Relaxed structures from a DFT study of a Si dangling bond (backed by two Ge and one Si) near the interface of HfO2/SiO2 on Si0.75Ge0.25(001) strained to Si

They can include metastable forms and reference structures, such as a clean host or a free molecule. Learned potentials proposed many of the starting structures, and made any amorphous part.

A reaction's end (ClGe22H4Hf33O130Si100, net moment 1 μB), relaxed in r2SCAN:
290
Lattice="10.8885 0 0 0 10.8885 0 1.0626 -0.3853 38.1647" pbc="T T T"
O 2.815 2.734 0.066
Si 3.988 3.864 0.21
Si 2.101 7.241 0.217
O 8.324 8.115 0.159
Si 9.47 9.274 0.207
Si 1.547 1.746 0.328
Si 4.12 9.511 0.304
Si 7.219 6.952 0.4
Si 7.517 1.853 0.477
Si 9.207 3.645 0.681
H 1.473 5.412 0.99
Si 0.285 8.168 1.489
Ge 2.815 0.094 1.592
Si 8.484 0.055 1.635
Si 5.662 2.812 1.61
Si 2.93 5.486 1.582
Ge 5.556 8.146 1.606
Ge 0.085 2.691 1.892
Ge 8.253 5.42 1.863
Si 4.314 1.384 2.97
Si 9.855 6.795 2.973
Si 1.512 9.536 3
Ge 7.004 9.573 2.963
Ge 1.6 4.114 3.137
Si 4.267 6.791 3.094
Si 9.726 1.238 3.232
Si 6.867 4.081 3.201
Si 5.617 0.011 4.381
Si 2.891 8.193 4.39
Ge 8.419 8.151 4.357
Ge 2.982 2.674 4.474
Si 8.322 2.695 4.465
Si 0.206 5.483 4.465
Si 5.585 5.468 4.543
Si 0.239 10.814 4.52
Si 6.962 1.34 5.784
Si 9.72 4.082 5.805
Si 1.56 6.836 5.786
Si 7.026 6.818 5.821
Si 4.277 9.533 5.785
Si 9.729 9.495 5.822
Si 1.575 1.327 5.859
Si 4.258 4.097 5.864
Si 2.956 0.005 7.207
Ge 8.346 -0.013 7.172
Ge 5.616 2.695 7.189
Si 11.087 2.72 7.188
Ge 2.888 5.473 7.209
Si 8.388 5.459 7.186
Ge 11.059 8.121 7.206
Si 5.652 8.181 7.179
Si 4.281 1.35 8.616
Si 9.73 1.355 8.555
Si 1.527 4.089 8.583
Ge 7.001 4.101 8.574
Si 4.315 6.808 8.571
Si 9.706 6.775 8.624
Ge 1.561 9.535 8.581
Si 6.996 9.517 8.588
Si 11.03 -0.017 9.937
Si 2.937 2.775 9.928
Si 5.68 0.01 9.96
Ge 8.357 2.683 9.982
Si 11.078 5.428 9.98
Si 5.626 5.45 9.969
Ge 2.959 8.152 9.989
Si 8.35 8.165 9.967
Si 1.544 1.377 11.159
Si 9.694 4.094 11.319
Si 6.976 6.811 11.314
Si 4.364 9.545 11.316
Si 6.993 1.325 11.421
Si 4.3 4.096 11.381
Si 1.552 6.785 11.353
Si 9.685 9.525 11.376
Ge 2.949 0.089 12.535
Ge 11.05 2.639 12.574
Si 2.967 5.513 12.728
Ge 8.323 5.457 12.72
Si 11.087 8.163 12.704
Si 8.327 -0.042 12.823
Si 5.652 2.713 12.785
Ge 5.673 8.174 12.772
Ge 1.555 4.052 13.911
Si 1.635 9.578 13.9
Si 4.279 1.312 14.101
Si 9.759 1.299 14.091
Si 9.735 6.83 14.1
Si 6.973 4.084 14.185
Si 4.226 6.894 14.206
Ge 7.024 9.505 14.373
Si 0.536 0.158 15.326
Si 2.633 2.482 15.254
Si 8.703 2.952 15.34
Si 10.911 5.194 15.256
Si 3.248 8.749 15.377
Si 5.044 10.398 15.426
Si 5.827 5.742 15.466
Si 8.242 7.814 15.644
O 1.561 1.356 15.77
O 9.809 4.083 15.821
O 7.054 6.73 15.91
H 0.794 5.805 16.358
O 3.066 3.289 16.594
O 8.165 2.175 16.676
O 11.176 10.224 16.729
H 5.282 -0.056 16.834
O 2.462 8.624 16.846
O 5.092 5.398 16.882
O 8.892 8.062 17.136
Si 1.264 9.34 17.701
Si 2.589 3.362 18.137
O 6.469 3.548 18.052
Si 7.848 2.706 18.171
O 1.062 3.953 18.242
O 10.02 5.888 18.165
Si 5.302 4.643 18.286
Si 9.777 7.477 18.373
O 11.211 8.226 18.4
O 9.22 3.447 18.667
O 2.683 1.881 18.752
O 3.819 4.204 18.811
Si 10.496 4.47 18.815
O 1.953 10.244 18.853
O 7.427 1.491 19.126
O 5.939 5.574 19.45
Si 2.059 0.74 19.692
O 8.989 7.719 19.797
O 0.558 1.267 20.048
O 6.658 10.058 20.138
Si 7.521 0.534 20.41
O 10.726 4.725 20.384
O 9.119 0.249 20.588
O 2.92 0.554 21.041
Si 6.38 5.183 20.961
Si 10.379 1.024 21.21
O 7.825 4.524 21.229
Si 9.189 7.982 21.388
Hf 5.991 8.791 21.471
O 5.278 4.148 21.587
O 6.379 6.654 21.666
O 10.361 8.946 21.736
O 7.069 1.2 21.802
O 3.244 5.747 21.814
Hf 9.707 4.454 21.986
O 4.137 8.221 22.03
O 10.019 2.408 22.054
O 9.318 6.572 22.241
O 7.85 8.565 22.215
O 2.845 3.129 22.317
Si 3.881 4.354 22.341
O 1.539 7.686 22.303
O 11.03 0.271 22.492
Si 3.004 7.175 22.52
O 5.378 10.273 22.729
Hf 3.143 1.023 22.948
O 11.285 4.806 23.296
Hf 0.684 9.225 23.277
O 2.575 9.943 23.446
Hf 7.574 6.63 23.488
Hf 6.57 0.841 23.689
O 4.899 1.955 23.736
O 1.581 1.803 23.885
O 3.831 4.591 23.999
O 6.461 4.999 23.962
Hf 10.426 1.529 24.112
O 8.852 4.857 24.104
O 8.399 1.974 24.157
O 3.339 7.198 24.195
O 5.871 7.61 24.187
Hf 1.837 3.818 24.322
Hf 4.429 9.185 24.277
O 11.457 7.82 24.811
Hf 10.425 6.026 24.88
O 8.728 7.451 24.933
O 10.625 10.59 24.884
O 6.211 10.139 25.041
Hf 5.03 5.915 25.128
O 3.708 0.332 25.202
Hf 7.496 3.6 25.158
O 10.991 3.066 25.406
O 1.374 5.472 25.616
O 6.574 1.662 25.699
Hf 4.535 2.194 25.872
O 2.709 3.003 26.048
O 5.582 4.005 26.074
Hf 2.149 7.309 26.16
O 3.707 8.766 26.18
O 6.697 6.26 26.457
O 3.755 6.016 26.655
O 8.592 9.767 26.669
O 9.783 5.989 26.752
Hf 6.808 -0.248 26.904
Hf 8.292 7.581 26.924
Hf 10.511 10.412 26.94
O 1.443 0.768 26.987
O 7.992 3.749 27.05
O 1.27 9.111 27.015
Hf 3.006 10.468 27.047
O 9.915 1.446 27.178
Hf 0.93 2.708 27.303
O 4.683 0.879 27.498
O 6.487 8.799 27.683
Hf 6.503 4.906 28.028
O 1.942 6.9 28.222
O 9.965 7.942 28.163
O 7.262 1.128 28.336
O 10.385 3.906 28.34
Hf 8.872 2.49 28.524
O 2.232 3.788 28.465
O 4.897 3.654 28.585
Hf 3.372 5.466 28.641
O 8.01 6.172 28.684
Hf 9.943 5.847 28.892
O 5.226 6.372 28.985
O 2.743 9.73 29.01
O 10.608 10.331 29.022
Hf 0.82 8.506 29.126
Hf 5.597 1.881 29.345
O 0.92 1.854 29.489
O 7.286 3.46 29.547
Hf 5.779 8.309 29.513
O 5.418 10.469 29.789
O 3.729 1.497 30.04
Hf 2.354 2.956 30.339
O 11.058 6.925 30.257
O 9.269 1.875 30.42
O 2.923 5.094 30.53
O 7.396 8.206 30.497
Hf 3.616 10.358 30.644
Hf 10.89 0.481 30.737
O 9.515 4.675 30.839
O 4.385 8.442 30.974
O 0.883 9.35 31.038
O 5.829 2.516 31.382
Hf 7.916 3.222 31.543
O 1.932 0.85 31.754
O 1.037 3.687 31.758
Si 10.553 4.494 32.052
Si 7.705 8.385 32.072
O 3.468 3.355 32.23
O 7.088 4.907 32.253
Hf 11.151 7.85 32.289
O 9.859 0.089 32.426
O 2.375 7.19 32.375
O 9.156 7.812 32.357
O 7.448 9.925 32.465
Hf 2.486 5.166 32.601
Si 4.811 2.59 32.66
O 7.761 1.676 32.766
O 11.207 5.785 32.761
O 3.224 9.819 32.785
O 6.476 7.57 32.861
O 4.258 1.098 33.025
Hf 4.065 7.93 33.03
Si 8.385 0.228 33.069
Si 2.749 0.444 33.126
O 9.72 3.525 33.104
O 4.714 5.917 33.066
Si 6.359 5.924 33.239
O 5.411 3.305 33.999
O 11.177 8.714 34.076
O 1.955 0.687 34.476
O 2.449 5.226 34.565
O 8.239 0.055 34.696
O 7.139 5.879 34.673
Si 9.947 3.392 34.769
O 3.434 7.669 34.889
O 11.459 2.775 35.055
O 9.602 4.896 35.231
O 8.749 2.511 35.367
O 9.272 7.446 35.408
O 3.443 2.517 35.464
Si 5.071 2.775 35.52
Si 2.491 6.508 35.549
Si 10.762 8.134 35.516
Si 1.915 1.911 35.554
Si 8.492 6.036 35.578
Si 7.779 1.241 35.692
O 6.163 1.55 35.662
O 11.871 7.014 35.876
O 5.399 3.77 36.773
O 10.79 9.204 36.773
O 1.794 1.273 37.045
O 3.01 6.005 37.001
O 7.959 5.894 37.111
O 8.139 0.817 37.202
H 5.922 9.78 37.358
Cl 11.389 4.346 37.457
O 4.045 8.129 37.84

A reaction's end (ClGe22H3Hf33O130Si100), relaxed in r2SCAN:
289
Lattice="10.8885 0 0 0 10.8885 0 1.0626 -0.3853 38.1647" pbc="T T T"
O 2.806 2.774 0.091
O 8.316 8.12 0.142
Si 4.024 3.86 0.223
Si 9.472 9.267 0.203
Si 1.557 1.756 0.328
Si 2.022 7.09 0.278
Si 4.085 9.431 0.316
Si 7.217 6.956 0.4
Si 7.531 1.842 0.464
Si 9.204 3.643 0.67
Si 0.242 8.133 1.495
Ge 2.811 0.079 1.564
Si 8.51 0.063 1.627
Si 5.677 2.782 1.6
Si 3.056 5.512 1.633
Ge 5.592 8.168 1.626
Ge 0.078 2.692 1.879
Ge 8.245 5.414 1.855
Si 4.295 1.386 2.947
Ge 1.566 4.213 3.021
Si 9.811 6.808 2.993
Si 1.51 9.516 2.978
Ge 7.016 9.615 2.965
Si 4.329 6.799 3.113
Si 9.739 1.243 3.235
Si 6.869 4.069 3.191
Si 5.606 0.036 4.377
Ge 2.943 2.745 4.38
Si 2.905 8.194 4.375
Ge 8.402 8.179 4.367
Si 8.329 2.698 4.46
Si 0.197 5.505 4.452
Si 5.618 5.471 4.55
Si 0.253 10.81 4.507
Si 1.585 1.365 5.81
Si 6.959 1.354 5.779
Si 4.243 4.106 5.829
Si 9.726 4.092 5.794
Si 7.034 6.833 5.831
Si 1.562 6.85 5.772
Si 4.277 9.544 5.775
Si 9.734 9.509 5.818
Si 2.959 0.039 7.175
Ge 8.345 0 7.164
Si 0.203 2.727 7.17
Ge 5.603 2.711 7.17
Ge 2.889 5.482 7.192
Si 8.4 5.471 7.182
Ge 11.064 8.133 7.197
Si 5.648 8.192 7.176
Si 9.729 1.369 8.543
Si 4.281 1.364 8.604
Si 1.528 4.099 8.569
Ge 6.993 4.117 8.555
Si 4.309 6.819 8.562
Si 9.714 6.788 8.62
Si 6.997 9.528 8.581
Ge 1.564 9.564 8.556
Si 11.029 -0.002 9.924
Si 2.937 2.788 9.917
Si 5.68 0.023 9.95
Ge 8.352 2.699 9.965
Si 11.082 5.438 9.972
Si 5.624 5.465 9.959
Ge 2.955 8.174 9.972
Si 8.351 8.177 9.959
Si 1.543 1.39 11.149
Si 9.691 4.106 11.307
Si 1.552 6.802 11.34
Si 6.976 6.823 11.305
Si 4.363 9.558 11.306
Si 6.993 1.339 11.41
Si 4.3 4.109 11.37
Si 9.687 9.539 11.366
Ge 2.948 0.101 12.525
Ge 11.047 2.651 12.563
Si 2.967 5.528 12.716
Ge 8.322 5.469 12.712
Si 11.087 8.175 12.695
Si 8.327 -0.03 12.812
Si 5.651 2.725 12.776
Ge 5.672 8.185 12.763
Ge 1.554 4.065 13.899
Si 1.635 9.589 13.891
Si 4.279 1.324 14.092
Si 9.759 1.311 14.082
Si 9.735 6.843 14.093
Si 6.973 4.095 14.177
Si 4.226 6.904 14.198
Ge 7.024 9.517 14.364
Si 2.632 2.495 15.245
Si 10.91 5.205 15.248
Si 0.536 0.169 15.316
Si 8.702 2.961 15.334
Si 3.248 8.761 15.368
Si 5.044 10.41 15.417
Si 5.828 5.752 15.46
Si 8.242 7.826 15.638
O 1.56 1.369 15.758
O 9.808 4.094 15.814
O 7.053 6.742 15.901
H 0.792 5.815 16.351
O 3.062 3.299 16.588
O 8.165 2.185 16.67
O 11.177 10.236 16.721
H 5.283 -0.047 16.825
O 2.462 8.636 16.837
O 5.098 5.405 16.878
O 8.89 8.07 17.132
Si 1.264 9.35 17.693
Si 2.587 3.371 18.131
O 6.466 3.549 18.051
Si 7.848 2.711 18.168
O 1.06 3.962 18.238
O 10.021 5.897 18.162
Si 5.303 4.648 18.282
Si 9.777 7.486 18.369
O 11.21 8.236 18.392
O 2.681 1.89 18.748
O 9.218 3.455 18.662
O 3.818 4.212 18.805
Si 10.495 4.478 18.812
O 1.952 10.253 18.846
O 7.433 1.495 19.123
O 5.94 5.577 19.448
Si 2.059 0.747 19.688
O 8.991 7.726 19.795
O 0.559 1.272 20.048
O 6.659 10.063 20.138
Si 7.523 0.538 20.409
O 10.724 4.729 20.382
O 9.12 0.251 20.59
O 2.921 0.56 21.036
Si 6.381 5.185 20.959
Si 10.38 1.027 21.21
O 7.825 4.526 21.228
Si 9.189 7.985 21.387
Hf 5.991 8.794 21.47
O 5.278 4.15 21.586
O 6.379 6.656 21.665
O 10.361 8.948 21.739
O 7.069 1.203 21.801
O 3.243 5.749 21.814
Hf 9.708 4.456 21.985
O 4.139 8.222 22.031
O 10.02 2.41 22.055
O 9.317 6.574 22.24
O 7.85 8.567 22.215
O 2.846 3.131 22.317
Si 3.881 4.356 22.341
O 1.54 7.688 22.303
O 11.032 0.273 22.491
Si 3.005 7.177 22.52
O 5.379 10.274 22.729
Hf 3.144 1.024 22.945
O 11.286 4.806 23.297
Hf 0.686 9.227 23.278
O 2.577 9.945 23.445
Hf 7.575 6.63 23.488
Hf 6.571 0.842 23.689
O 4.898 1.954 23.738
O 1.583 1.804 23.885
O 3.832 4.592 23.998
O 6.462 5 23.964
Hf 10.427 1.53 24.112
O 8.853 4.857 24.103
O 8.401 1.974 24.158
O 3.339 7.199 24.196
O 5.871 7.61 24.189
Hf 1.839 3.818 24.323
Hf 4.43 9.186 24.279
O 11.457 7.821 24.812
Hf 10.425 6.026 24.881
O 8.728 7.449 24.935
O 10.627 10.591 24.886
O 6.214 10.138 25.041
Hf 5.031 5.914 25.129
O 3.711 0.329 25.206
Hf 7.496 3.599 25.159
O 10.993 3.065 25.407
O 1.374 5.472 25.616
O 6.575 1.661 25.699
Hf 4.536 2.191 25.875
O 2.711 3.002 26.049
O 5.582 4.003 26.075
Hf 2.15 7.308 26.161
O 3.709 8.764 26.181
O 6.697 6.259 26.461
O 3.755 6.014 26.656
O 8.595 9.763 26.672
O 9.784 5.987 26.753
Hf 6.811 -0.252 26.906
Hf 8.292 7.578 26.927
Hf 10.514 10.41 26.942
O 1.447 0.765 26.992
O 1.273 9.109 27.018
O 7.992 3.746 27.051
Hf 3.01 10.464 27.053
O 9.918 1.444 27.181
Hf 0.932 2.705 27.304
O 4.686 0.876 27.502
O 6.488 8.799 27.69
Hf 6.504 4.903 28.031
O 1.941 6.895 28.222
O 9.966 7.938 28.166
O 7.263 1.124 28.339
O 10.386 3.903 28.342
Hf 8.873 2.487 28.526
O 2.234 3.782 28.467
O 4.898 3.649 28.588
Hf 3.372 5.462 28.641
O 8.013 6.166 28.686
Hf 9.946 5.844 28.894
O 5.224 6.369 28.988
O 2.751 9.72 29.015
O 10.611 10.327 29.024
Hf 0.823 8.502 29.128
Hf 5.597 1.875 29.348
O 0.922 1.851 29.493
O 7.288 3.457 29.549
Hf 5.774 8.307 29.521
O 5.416 10.465 29.797
O 3.729 1.492 30.044
Hf 2.355 2.953 30.342
O 11.061 6.922 30.259
O 9.272 1.872 30.421
O 2.92 5.094 30.53
O 7.39 8.192 30.503
Hf 10.893 0.478 30.738
Hf 3.615 10.351 30.655
O 9.518 4.671 30.843
O 4.391 8.44 30.996
O 0.891 9.347 31.039
O 5.832 2.512 31.384
Hf 7.917 3.222 31.544
O 1.936 0.843 31.758
O 1.039 3.683 31.765
Si 10.556 4.492 32.058
Si 7.703 8.381 32.075
O 3.473 3.354 32.231
O 7.086 4.907 32.248
Hf 11.152 7.849 32.291
O 9.861 0.083 32.425
O 2.377 7.191 32.394
O 9.158 7.814 32.357
O 7.447 9.925 32.456
Hf 2.489 5.165 32.601
Si 4.815 2.588 32.663
O 7.767 1.675 32.766
O 11.209 5.785 32.762
O 3.224 9.815 32.806
O 6.479 7.569 32.874
O 4.261 1.097 33.027
Si 8.385 0.224 33.065
Si 2.752 0.444 33.133
O 9.721 3.531 33.115
O 4.714 5.915 33.069
Hf 4.062 7.927 33.058
Si 6.361 5.921 33.24
O 5.417 3.304 34.001
O 11.179 8.712 34.078
O 1.956 0.696 34.479
O 2.442 5.209 34.564
O 8.237 0.045 34.691
O 7.145 5.865 34.671
Si 9.948 3.389 34.779
O 3.446 7.634 34.925
O 11.46 2.778 35.07
O 9.602 4.887 35.262
O 8.752 2.499 35.368
O 9.272 7.44 35.405
O 3.451 2.521 35.469
Si 5.079 2.774 35.523
Si 10.762 8.129 35.516
Si 1.921 1.919 35.558
Si 8.49 6.032 35.585
Si 2.482 6.476 35.567
Si 7.779 1.23 35.689
O 6.164 1.543 35.66
O 11.867 7.006 35.876
O 5.416 3.764 36.779
O 10.795 9.201 36.77
O 1.807 1.276 37.046
O 2.958 5.926 37.019
O 7.941 5.902 37.112
O 8.137 0.798 37.198
H 5.812 9.63 37.285
Cl 11.435 4.347 37.489
O 4.018 7.97 37.998

A reaction's end (ClGe22H4Hf33O130Si100, net moment 1 μB), relaxed in HSE06:
290
Lattice="10.8885 0 0 0 10.8885 0 1.0626 -0.3853 38.1647" pbc="T T T"
O 2.74 2.799 0.125
O 8.316 8.084 0.162
Si 9.461 9.236 0.227
Si 3.999 3.832 0.253
Si 2.094 7.166 0.268
Si 1.555 1.709 0.355
H 0.572 4.812 0.418
Si 7.186 6.953 0.414
Si 4.13 9.502 0.386
Si 7.367 1.679 0.559
Si 8.95 3.404 0.613
Si 0.25 8.112 1.49
Ge 2.806 0.086 1.635
Si 3.045 5.519 1.629
Si 5.587 2.728 1.656
Ge 5.576 8.15 1.666
Si 8.46 10.86 1.672
Ge 10.862 2.659 1.789
Ge 8.23 5.331 1.766
Si 9.782 6.751 2.946
Si 4.241 1.379 3.029
Ge 1.493 4.189 2.972
Si 1.483 9.497 2.993
Ge 6.989 9.561 3.029
Si 4.298 6.783 3.138
Si 9.692 1.224 3.217
Si 6.843 4.047 3.164
Si 5.576 0.012 4.41
Ge 2.865 2.743 4.393
Si 8.291 2.681 4.44
Si 0.155 5.477 4.436
Ge 8.384 8.107 4.37
Si 2.873 8.179 4.388
Si 5.594 5.44 4.545
Si 0.213 10.796 4.499
Si 1.531 1.345 5.819
Si 6.936 1.341 5.779
Si 4.199 4.095 5.821
Si 9.689 4.065 5.783
Si 1.524 6.823 5.758
Si 7.004 6.792 5.84
Si 4.245 9.521 5.791
Si 9.704 9.476 5.803
Si 2.924 0.024 7.174
Ge 8.319 -0.027 7.151
Ge 5.562 2.692 7.157
Si 11.048 2.709 7.171
Si 8.372 5.439 7.182
Ge 2.854 5.47 7.188
Ge 11.035 8.11 7.189
Si 5.623 8.167 7.176
Si 9.696 1.345 8.537
Ge 6.957 4.092 8.549
Ge 1.532 9.543 8.549
Si 4.249 1.345 8.6
Si 1.495 4.08 8.56
Si 4.28 6.801 8.558
Si 9.684 6.765 8.612
Si 6.969 9.509 8.573
Si 5.653 0.005 9.94
Si 10.999 -0.021 9.914
Si 2.907 2.773 9.906
Si 5.594 5.446 9.948
Si 8.325 8.159 9.947
Ge 8.317 2.674 9.958
Si 11.056 5.421 9.963
Ge 2.93 8.159 9.965
Si 1.515 1.372 11.131
Si 9.663 4.088 11.291
Si 1.527 6.785 11.33
Si 6.947 6.807 11.286
Si 4.34 9.542 11.297
Si 6.962 1.318 11.404
Si 4.272 4.092 11.358
Si 9.66 9.521 11.353
Ge 2.924 0.09 12.509
Ge 11.021 2.633 12.545
Si 2.948 5.518 12.702
Ge 8.296 5.457 12.69
Si 11.062 8.162 12.679
Si 8.304 -0.048 12.798
Si 5.623 2.711 12.761
Ge 5.652 8.169 12.751
Ge 1.533 4.053 13.874
Si 1.613 9.575 13.873
Si 4.255 1.311 14.075
Si 9.735 1.293 14.066
Si 9.709 6.831 14.07
Si 6.949 4.083 14.152
Si 4.209 6.89 14.188
Ge 7.006 9.499 14.349
Si 2.611 2.485 15.225
Si 10.882 5.191 15.215
Si 0.519 0.159 15.295
Si 8.675 2.95 15.306
Si 3.231 8.751 15.343
Si 5.817 5.739 15.446
Si 5.024 10.395 15.39
Si 8.227 7.812 15.626
O 1.536 1.363 15.726
O 9.777 4.084 15.771
O 7.04 6.729 15.881
H 0.754 5.795 16.327
O 8.143 2.187 16.649
O 3.039 3.285 16.569
O 11.174 10.234 16.704
H 5.26 -0.067 16.799
O 2.457 8.639 16.817
O 5.106 5.383 16.868
O 8.881 8.052 17.118
Si 1.262 9.353 17.672
Si 7.849 2.706 18.15
Si 2.577 3.367 18.113
O 6.461 3.532 18.064
O 1.058 3.969 18.228
O 10.029 5.901 18.162
Si 5.301 4.634 18.275
Si 9.778 7.488 18.355
O 11.206 8.241 18.367
O 9.215 3.462 18.628
O 2.661 1.891 18.734
O 3.813 4.2 18.781
Si 10.492 4.478 18.799
O 1.95 10.252 18.828
O 7.462 1.483 19.106
O 5.931 5.562 19.445
Si 2.052 0.744 19.672
O 9.008 7.738 19.787
O 11.439 1.253 20.042
O 6.662 10.065 20.125
Si 7.526 0.537 20.397
O 10.709 4.708 20.371
O 9.117 0.246 20.604
O 2.916 0.57 21.018
Si 6.377 5.182 20.957
Si 10.381 1.021 21.211
O 7.817 4.528 21.237
Si 9.195 7.98 21.381
Hf 5.996 8.789 21.449
O 5.274 4.158 21.592
O 6.374 6.654 21.657
O 7.062 1.208 21.781
O 3.246 5.759 21.827
O 10.357 8.936 21.767
Hf 9.705 4.454 21.982
O 4.152 8.226 22.038
O 10.028 2.405 22.053
O 9.314 6.567 22.225
O 7.849 8.552 22.197
O 2.849 3.147 22.326
O 1.557 7.703 22.307
Si 3.884 4.368 22.35
O 11.036 0.272 22.491
Si 3.016 7.188 22.528
O 5.411 10.257 22.725
Hf 3.134 1.033 22.927
O 11.275 4.801 23.302
Hf 0.698 9.233 23.284
O 2.593 9.957 23.437
Hf 7.576 6.631 23.48
Hf 6.576 0.848 23.67
O 4.89 1.938 23.721
O 1.584 1.817 23.873
O 3.839 4.598 24.005
O 6.468 5.006 23.977
Hf 10.436 1.541 24.106
O 8.853 4.863 24.102
O 8.405 1.982 24.154
O 3.35 7.209 24.2
O 5.88 7.606 24.2
Hf 1.841 3.828 24.328
Hf 4.445 9.192 24.276
O 11.464 7.827 24.815
Hf 10.428 6.031 24.88
O 8.733 7.439 24.932
O 10.643 10.611 24.889
O 6.223 10.155 25.038
Hf 5.041 5.915 25.143
O 3.714 0.332 25.212
Hf 7.5 3.606 25.167
O 11.007 3.065 25.413
O 1.379 5.483 25.607
O 6.574 1.676 25.674
Hf 4.537 2.191 25.853
O 2.714 3.007 26.045
O 5.587 4.006 26.085
Hf 2.158 7.315 26.165
O 3.71 8.774 26.176
O 6.707 6.264 26.476
O 3.758 6.026 26.664
O 8.617 9.768 26.67
O 9.795 5.999 26.759
Hf 6.835 -0.237 26.894
Hf 8.312 7.578 26.928
Hf 10.534 10.429 26.943
O 1.461 0.775 27.008
O 1.283 9.12 27.023
O 7.992 3.751 27.06
Hf 3.022 10.473 27.054
O 9.936 1.458 27.194
Hf 0.944 2.713 27.314
O 4.693 0.903 27.492
O 6.512 8.821 27.685
Hf 6.52 4.917 28.046
O 1.949 6.901 28.222
O 9.981 7.931 28.177
O 7.268 1.146 28.323
O 10.391 3.916 28.356
Hf 8.881 2.497 28.53
O 2.248 3.785 28.478
O 4.917 3.687 28.622
Hf 3.387 5.467 28.649
O 8.033 6.172 28.697
Hf 9.966 5.859 28.903
O 5.232 6.397 28.991
O 2.766 9.73 29.015
O 10.627 10.328 29.022
Hf 0.836 8.51 29.13
Hf 5.609 1.889 29.351
O 0.923 1.871 29.515
Hf 5.801 8.332 29.512
O 7.306 3.461 29.561
O 5.426 10.494 29.779
O 3.741 1.519 30.043
O 11.076 6.932 30.268
O 9.269 1.861 30.419
Hf 2.358 2.971 30.364
O 2.903 5.103 30.532
O 7.413 8.223 30.501
Hf 3.629 10.382 30.644
Hf 10.899 0.481 30.739
O 9.561 4.636 30.927
O 4.427 8.48 30.982
O 0.901 9.357 31.037
O 5.864 2.492 31.402
Hf 7.943 3.223 31.551
O 1.955 0.855 31.747
O 1.077 3.682 31.839
Si 10.595 4.486 32.148
Si 7.746 8.41 32.066
O 3.523 3.39 32.218
O 7.1 4.908 32.232
O 9.198 7.847 32.344
Hf 11.19 7.86 32.301
O 9.893 0.103 32.441
O 2.428 7.211 32.391
O 7.485 9.95 32.449
Hf 2.533 5.19 32.617
Si 4.84 2.599 32.672
O 7.823 1.697 32.795
O 11.258 5.804 32.791
O 3.249 9.84 32.781
O 6.537 7.585 32.873
O 4.26 1.121 33.036
Hf 4.128 7.956 33.023
Si 8.42 0.238 33.083
Si 2.762 0.459 33.125
O 4.776 5.95 33.075
Si 6.421 5.937 33.233
O 9.781 3.573 33.253
O 5.422 3.301 34.025
O 11.206 8.718 34.091
O 1.94 0.723 34.452
O 2.532 5.293 34.573
O 7.256 5.848 34.632
O 8.248 0.025 34.7
Si 9.974 3.359 34.907
O 3.549 7.737 34.897
O 11.49 2.791 35.245
O 8.774 2.438 35.425
O 9.38 7.376 35.422
O 3.467 2.493 35.495
Si 5.093 2.746 35.539
O 9.649 4.825 35.499
Si 10.832 8.136 35.538
O 6.171 1.515 35.646
Si 1.949 1.877 35.6
Si 8.532 6.018 35.633
Si 2.62 6.572 35.555
Si 7.779 1.183 35.725
O 1.123 7.095 35.902
O 5.426 3.706 36.815
O 10.792 9.191 36.801
O 3.199 6.055 36.975
O 1.87 1.167 37.05
O 7.86 5.979 37.107
O 8.052 0.712 37.234
H 5.874 9.712 37.373
Cl 11.757 4.748 37.591
O 4.022 8.101 38.059
